Relaxed structures: F-43m BN(100) on Pbca PdSe2(001)

10 cells of BN(100) on 2 of PdSe2(001), with [02-1] along [110]; the film is strained by +3.4% and +1.2% in the plane and −1.0% along its normal. The learned potential PET-MAD placed the film on the substrate, for up to three pairs of terminations. DFT then relaxed up to 6 Å on each side of the interface, with the rest of the substrate held and the rest of the film rigid, and the same atoms of each slab alone.

The strained slab of F-43m BN(100) alone (80 B and 80 N atoms), relaxed in r2SCAN+rVV10:
160
Lattice="5.7768 5.9009 0 -5.7768 5.9009 0 0 0 26.88" pbc="T T F"
B 0.131 3.714 6.798
B -3.333 4.891 6.796
B 4.752 6.074 6.795
B 1.285 7.257 6.79
B -2.181 8.43 6.795
N 0.11 0.749 7.178
N -1.002 3.136 7.182
N 1.265 4.293 7.181
N -2.201 5.471 7.18
N 3.619 5.495 7.178
N 0.152 6.677 7.173
N 2.417 7.835 7.174
N -3.315 7.853 7.18
N -1.048 9.01 7.177
N 1.31 10.213 7.179
B -0.446 1.942 8.065
B 1.865 3.123 8.073
B -1.602 4.304 8.076
B 4.176 4.302 8.065
B -5.071 5.48 8.073
B 0.71 5.488 8.064
B -2.758 6.662 8.067
B 3.017 6.666 8.069
B -0.448 7.842 8.072
B 1.863 9.022 8.069
N 0.716 2.517 8.976
N -2.75 3.696 8.979
N 3.013 3.729 8.979
N -0.449 4.909 8.977
N -3.923 6.088 8.977
N 1.874 6.056 8.977
N -1.594 7.235 8.979
N 4.166 7.269 8.975
N 0.7 8.445 8.979
N -0.442 10.777 8.982
B 1.287 1.353 9.869
B -2.177 2.532 9.869
B 0.132 3.712 9.869
B -3.333 4.894 9.868
B 2.443 4.893 9.869
B -1.023 6.071 9.87
B 4.753 6.076 9.869
B 1.289 7.251 9.869
B -2.178 8.433 9.868
B 0.133 9.612 9.869
N 0.132 0.762 10.763
N -1.023 3.123 10.763
N 1.288 4.303 10.763
N -2.178 5.483 10.763
N 3.598 5.483 10.763
N 0.132 6.663 10.763
N -3.334 7.843 10.763
N 2.443 7.843 10.763
N -1.023 9.024 10.763
N 1.288 10.204 10.763
B -0.445 1.943 11.656
B 1.865 3.123 11.656
B -1.601 4.303 11.656
B 4.176 4.303 11.656
B -5.067 5.483 11.656
B 0.71 5.483 11.656
B -2.756 6.663 11.656
B 3.021 6.663 11.656
B -0.445 7.843 11.656
B 1.865 9.024 11.656
N 0.71 2.533 12.549
N -2.756 3.713 12.549
N 3.021 3.713 12.549
N -0.445 4.893 12.549
N -3.911 6.073 12.549
N 1.865 6.073 12.549
N -1.601 7.253 12.549
N 4.176 7.253 12.549
N 0.71 8.434 12.549
N -0.445 10.794 12.549
B 1.288 1.353 13.442
B -2.178 2.533 13.442
B 0.132 3.713 13.442
B -3.334 4.893 13.442
B 2.443 4.893 13.442
B -1.023 6.073 13.442
B 4.754 6.073 13.442
B 1.288 7.253 13.442
B -2.178 8.434 13.442
B 0.132 9.614 13.442
N 0.132 0.762 14.336
N -1.023 3.123 14.336
N 1.288 4.303 14.336
N -2.178 5.483 14.336
N 3.598 5.483 14.336
N 0.132 6.663 14.336
N -3.334 7.843 14.336
N 2.443 7.843 14.336
N -1.023 9.024 14.336
N 1.288 10.204 14.336
B -0.445 1.943 15.229
B 1.865 3.123 15.229
B -1.601 4.303 15.229
B 4.176 4.303 15.229
B -5.067 5.483 15.229
B 0.71 5.483 15.229
B -2.756 6.663 15.229
B 3.021 6.663 15.229
B -0.445 7.843 15.229
B 1.865 9.024 15.229
N 0.71 2.533 16.122
N -2.756 3.713 16.122
N 3.021 3.713 16.122
N -0.445 4.893 16.122
N -3.911 6.073 16.122
N 1.865 6.073 16.122
N -1.601 7.253 16.122
N 4.176 7.253 16.122
N 0.71 8.434 16.122
N -0.445 10.794 16.122
B 1.288 1.353 17.002
B -2.178 2.533 17.002
B 0.133 3.713 16.999
B -3.333 4.894 16.999
B 2.443 4.893 17.002
B -1.023 6.074 17.002
B 4.754 6.074 16.999
B 1.288 7.254 16.999
B -2.178 8.434 16.999
B 0.132 9.614 17.002
N 0.116 0.754 17.899
N -1.008 3.131 17.898
N 1.271 4.294 17.899
N -2.195 5.475 17.899
N 3.613 5.491 17.898
N 0.147 6.671 17.898
N 2.426 7.835 17.899
N -3.319 7.852 17.898
N -1.04 9.015 17.899
N 1.302 10.212 17.898
B -0.446 1.944 18.796
B 1.864 3.123 18.801
B -1.602 4.303 18.801
B 4.175 4.304 18.796
B -5.068 5.483 18.801
B 0.709 5.484 18.796
B -2.757 6.664 18.796
B 3.019 6.663 18.801
B -0.446 7.843 18.801
B 1.865 9.025 18.796
N 0.723 2.503 19.693
N -2.743 3.683 19.693
N 3.003 3.741 19.696
N -0.463 4.921 19.696
N 1.878 6.043 19.693
N -3.929 6.101 19.696
N -1.588 7.223 19.693
N 4.158 7.281 19.696
N 0.692 8.462 19.696
N -0.433 10.764 19.693
B 1.285 1.353 20.055
B -2.181 2.533 20.055
B 2.44 4.893 20.055
B -1.026 6.073 20.055
B 0.13 9.614 20.055

The interface (80 B, 80 N, 24 Pd and 48 Se atoms), relaxed in r2SCAN+rVV10:
232
Lattice="5.7768 5.9009 0 -5.7768 5.9009 0 0 0 50.4" pbc="T T F"
Se -0.633 5.23 6.535
Se -2.249 8.18 6.534
Se 3.528 8.18 6.534
Se -0.633 11.131 6.535
Pd -0.022 2.988 7.324
Pd -2.861 5.936 7.319
Pd 2.916 5.936 7.319
Pd -0.022 8.889 7.324
Se 0.643 0.716 7.978
Se -3.524 3.667 7.979
Se 2.252 3.667 7.979
Se 0.643 6.617 7.978
Se -0.642 3.641 10.346
Se -2.246 6.592 10.345
Se 3.531 6.592 10.345
Se -0.642 9.542 10.346
Pd 0 0 11.05
Pd -2.888 2.95 11.05
Pd 2.888 2.95 11.05
Pd 0 5.901 11.05
Se 0.646 2.25 11.772
Se -3.534 5.2 11.772
Se 2.242 5.2 11.772
Se 0.646 8.151 11.772
Se -0.646 5.2 14.201
Se -2.242 8.151 14.201
Se 3.534 8.151 14.201
Se -0.646 11.101 14.201
Pd 0 2.95 14.922
Pd -2.888 5.901 14.922
Pd 2.888 5.901 14.922
Pd 0 8.851 14.922
Se 0.646 0.701 15.644
Se -3.534 3.651 15.644
Se 2.242 3.651 15.644
Se 0.646 6.601 15.644
Se -0.646 3.651 18.073
Se -2.242 6.601 18.073
Se 3.534 6.601 18.073
Se -0.646 9.552 18.073
Pd 0 0 18.795
Pd -2.888 2.95 18.795
Pd 2.888 2.95 18.795
Pd 0 5.901 18.795
Se 0.646 2.25 19.517
Se -3.534 5.2 19.517
Se 2.242 5.2 19.517
Se 0.646 8.151 19.517
Se -0.646 5.2 21.946
Se -2.242 8.151 21.946
Se 3.534 8.151 21.946
Se -0.646 11.101 21.946
Pd 0 2.95 22.667
Pd -2.888 5.901 22.667
Pd 2.888 5.901 22.667
Pd 0 8.851 22.667
Se 0.646 0.698 23.38
Se -3.533 3.648 23.383
Se 2.244 3.649 23.382
Se 0.647 6.6 23.382
Se -0.64 3.662 25.738
Se -2.247 6.611 25.737
Se 3.577 6.638 25.773
Se -0.618 9.598 25.761
Pd -2.891 2.983 26.448
Pd 2.89 2.977 26.38
Pd 0.031 5.931 26.355
Pd -5.727 5.939 26.484
Se 2.233 5.206 27.12
Se 0.677 2.29 27.184
Se -3.487 5.224 27.238
Se 0.656 8.156 27.163
N -1.168 3.035 29.882
N 3.47 5.405 29.884
N 0.001 6.571 29.883
N -3.469 7.77 29.882
N 1.135 10.11 29.887
B -0.717 2.127 30.786
B 1.86 2.771 30.793
B -1.607 3.948 30.786
B 3.91 4.49 30.787
B 0.447 5.666 30.792
B 3.016 6.307 30.79
B -3.022 6.85 30.781
B -0.447 7.482 30.787
B 1.596 9.206 30.791
B 0.699 11.029 30.789
N 0.573 2.446 31.622
N -2.894 3.63 31.623
N 2.886 3.63 31.61
N -0.58 4.807 31.609
N -4.05 5.991 31.604
N 1.732 5.985 31.628
N -1.736 7.165 31.62
N 4.037 7.169 31.61
N 0.574 8.345 31.61
N -0.581 10.708 31.625
B 1.134 1.259 32.522
B -2.333 2.439 32.523
B 0.014 3.635 32.52
B -3.455 4.819 32.518
B 2.288 4.797 32.523
B -1.178 5.978 32.521
B 4.635 5.997 32.522
B 1.166 7.174 32.522
B -2.295 8.355 32.518
B -0.021 9.519 32.522
N -0.004 0.677 33.417
N -1.158 3.038 33.41
N 1.149 4.217 33.419
N -2.316 5.396 33.416
N 3.461 5.397 33.412
N -0.006 6.576 33.413
N -3.468 7.76 33.41
N 2.304 7.757 33.417
N -1.16 8.938 33.416
N 1.152 10.118 33.412
B -0.581 1.857 34.307
B 1.73 3.038 34.307
B -1.736 4.218 34.307
B 4.04 4.218 34.307
B -5.202 5.398 34.307
B 0.574 5.398 34.307
B -2.892 6.578 34.307
B 2.885 6.578 34.307
B -0.581 7.758 34.307
B 1.73 8.938 34.307
N 0.574 2.447 35.2
N -2.892 3.628 35.2
N 2.885 3.628 35.2
N -0.581 4.808 35.2
N -4.047 5.988 35.2
N 1.73 5.988 35.2
N -1.736 7.168 35.2
N 4.04 7.168 35.2
N 0.574 8.348 35.2
N -0.581 10.709 35.2
B 1.152 1.267 36.093
B -2.314 2.447 36.093
B -0.003 3.628 36.093
B -3.469 4.808 36.093
B 2.307 4.808 36.093
B -1.159 5.988 36.093
B 4.618 5.988 36.093
B 1.152 7.168 36.093
B -2.314 8.348 36.093
B -0.003 9.529 36.093
N -0.003 0.677 36.986
N -1.159 3.038 36.986
N 1.152 4.218 36.986
N -2.314 5.398 36.986
N 3.463 5.398 36.986
N -0.003 6.578 36.986
N -3.469 7.758 36.986
N 2.308 7.758 36.986
N -1.159 8.938 36.986
N 1.152 10.119 36.986
B -0.581 1.857 37.88
B 1.73 3.038 37.88
B -1.736 4.218 37.88
B 4.04 4.218 37.88
B -5.202 5.398 37.88
B 0.574 5.398 37.88
B -2.892 6.578 37.88
B 2.885 6.578 37.88
B -0.581 7.758 37.88
B 1.73 8.938 37.88
N 0.574 2.447 38.773
N -2.892 3.628 38.773
N 2.885 3.628 38.773
N -0.581 4.808 38.773
N -4.047 5.988 38.773
N 1.73 5.988 38.773
N -1.736 7.168 38.773
N 4.04 7.168 38.773
N 0.574 8.348 38.773
N -0.581 10.709 38.773
B 1.152 1.267 39.666
B -2.314 2.447 39.666
B -0.003 3.628 39.666
B -3.469 4.808 39.666
B 2.307 4.808 39.666
B -1.159 5.988 39.666
B 4.618 5.988 39.666
B 1.152 7.168 39.666
B -2.314 8.348 39.666
B -0.003 9.529 39.666
N -0.004 0.677 40.564
N -1.16 3.037 40.557
N 1.151 4.218 40.564
N -2.315 5.398 40.564
N 3.461 5.397 40.557
N -0.005 6.577 40.557
N -3.471 7.758 40.557
N 2.306 7.758 40.564
N -1.16 8.939 40.564
N 1.15 10.118 40.557
B -0.593 1.88 41.437
B 1.74 3.016 41.437
B -1.726 4.197 41.437
B 4.028 4.24 41.437
B -5.192 5.377 41.437
B 0.562 5.42 41.437
B -2.904 6.601 41.437
B 2.895 6.557 41.437
B -0.571 7.737 41.437
B 1.718 8.961 41.437
N 2.882 3.628 42.345
N -0.584 4.808 42.345
N -4.05 5.989 42.345
N 4.038 7.169 42.345
N 0.572 8.349 42.345
N 0.572 2.449 42.357
N -2.894 3.629 42.357
N 1.727 5.989 42.357
N -1.739 7.17 42.357
N -0.584 10.71 42.357
B 0.885 1.133 43.16
B 0.256 3.764 43.161
B 2.04 4.673 43.16
B -3.21 4.944 43.161
B -1.426 5.854 43.16
B 4.877 6.125 43.161
B 1.411 7.305 43.161
B 3.196 8.214 43.16
B -2.055 8.485 43.161
B -0.27 9.394 43.16
N -0.008 0.682 44.102
N 1.147 4.222 44.102
N -2.319 5.402 44.102
N 2.302 7.763 44.102
N -1.164 8.943 44.102
